Relaxed surfaces of Pd3S2 (R32)

Miller indices refer to the conventional cell with roughly a = 6.2 Å, c = 7.9 Å. A slab's termination, or an adsorbate's site, needn't be the most stable one. Unless it was free, the lattice is the bulk crystal's, which may come from another functional.

A (10-11) slab (12 Pd and 8 S atoms), relaxed in r2SCAN:
20
Lattice="4.413 0 0 -0.1001 4.4118 0 0 0 29.7868" pbc="T T F"
S 0.882 3.495 7.214
Pd 0.052 1.286 7.261
Pd 3.104 3.412 8.252
S 3.177 1.192 9.325
Pd 1.023 0.066 9.472
Pd 4.193 1.282 11.543
S 0.791 3.487 11.642
Pd 2.982 3.444 12.681
Pd 0.889 0.197 13.822
S 3.076 1.255 13.75
Pd 4.09 1.382 15.965
S 0.685 3.593 16.037
Pd 2.875 3.549 17.106
S 2.968 1.359 18.145
Pd 0.787 0.298 18.243
Pd 3.955 1.513 20.315
S 0.62 3.692 20.462
Pd 2.84 3.67 21.535
Pd 0.784 0.57 22.526
S 2.974 1.45 22.573

A (11-23) slab (18 Pd and 12 S atoms), relaxed in r2SCAN with the first 13 atoms held:
30
Lattice="4.413 0 0 -0.1001 9.7772 0 0 0 26.2216" pbc="T T F"
Pd 3.101 1.02 11.121
Pd 4.213 3.541 11.121
S 3.102 8.365 11.082
S 0.811 5.482 12.186
Pd 0.912 1.544 12.66
S 3.102 2.525 13.072
Pd 3.001 4.957 13.111
Pd 4.113 7.478 13.111
S 0.711 9.42 14.176
Pd 0.812 5.482 14.65
Pd 4.113 1.638 15.101
S 3.002 6.462 15.062
Pd 2.901 8.894 15.101
S 0.728 8.25 7.399
Pd 0.345 6.265 8.38
Pd 2.62 7.971 8.726
S 3.773 4.316 8.822
Pd 1.582 3.833 9.106
Pd 0.249 9.675 9.082
S 1.077 1.738 10.171
Pd 0.881 7.559 10.78
S 0.888 3.502 16.025
Pd 0.717 9.519 16.727
Pd 4.306 6.865 16.947
S 3.02 0.727 16.968
Pd 3.059 3.321 16.957
Pd 0.859 4.421 18.158
Pd 2.226 6.761 18.657
S 0.502 8.228 18.677
S 3.112 4.709 18.884

A (02-21) slab (36 Pd and 24 S atoms), relaxed in r2SCAN with the first 26 atoms held:
60
Lattice="6.3112 0 0 -0.2799 10.7649 0 0 0 29.4475" pbc="T T F"
S 4.757 4.407 11.587
S 1.462 9.789 11.587
Pd 5.534 2.148 12.196
Pd 2.238 7.531 12.196
S 1.554 2.665 12.805
S 4.57 8.048 12.805
Pd 0.918 0.398 13.42
Pd 3.933 5.78 13.42
Pd 0 4.448 13.499
Pd 3.016 9.83 13.499
S 4.897 0.792 14.115
S 1.602 6.175 14.115
Pd 2.378 3.916 14.724
Pd 5.394 9.299 14.724
S 4.709 4.433 15.333
S 1.414 9.816 15.333
Pd 4.073 2.166 15.948
Pd 0.778 7.548 15.948
Pd 0.14 0.833 16.027
Pd 3.156 6.216 16.027
S 1.742 2.56 16.643
S 4.757 7.943 16.643
Pd 2.518 0.302 17.252
Pd 5.534 5.684 17.252
S 4.849 0.819 17.861
S 1.554 6.201 17.861
S 1.319 10.368 7.453
S 4.438 5.013 7.751
S 0.897 2.687 8.493
Pd 6.146 0.471 8.685
Pd 4.749 2.938 8.747
S 5.115 8.905 8.681
Pd 2.408 4.579 8.775
Pd 3.66 7.076 8.832
Pd 1.225 8.412 8.75
Pd 2.524 1.055 9.006
Pd 6.102 5.944 9.061
S 1.757 6.506 10.019
S 4.512 1.034 10.283
Pd 3.371 9.515 10.288
Pd 0.474 3.797 10.541
Pd 5.907 8.429 10.938
Pd 3.044 2.843 11.014
Pd 0.978 3.89 18.462
Pd 4.244 9.263 18.535
Pd 3.302 2.446 18.757
Pd 0.092 7.503 19.051
S 4.952 4.444 19.209
S 1.722 10.214 19.469
Pd 5.411 2.571 20.425
Pd 2.328 8.277 20.53
S 2.092 3.655 20.577
S 4.658 7.778 20.57
Pd 3.931 0.072 20.657
Pd 1.511 1.369 20.703
Pd 0.308 5.283 20.729
Pd 3.57 5.592 20.682
Pd -0.145 9.659 20.766
S 5.793 0.833 21.881
S 1.862 6.5 21.992
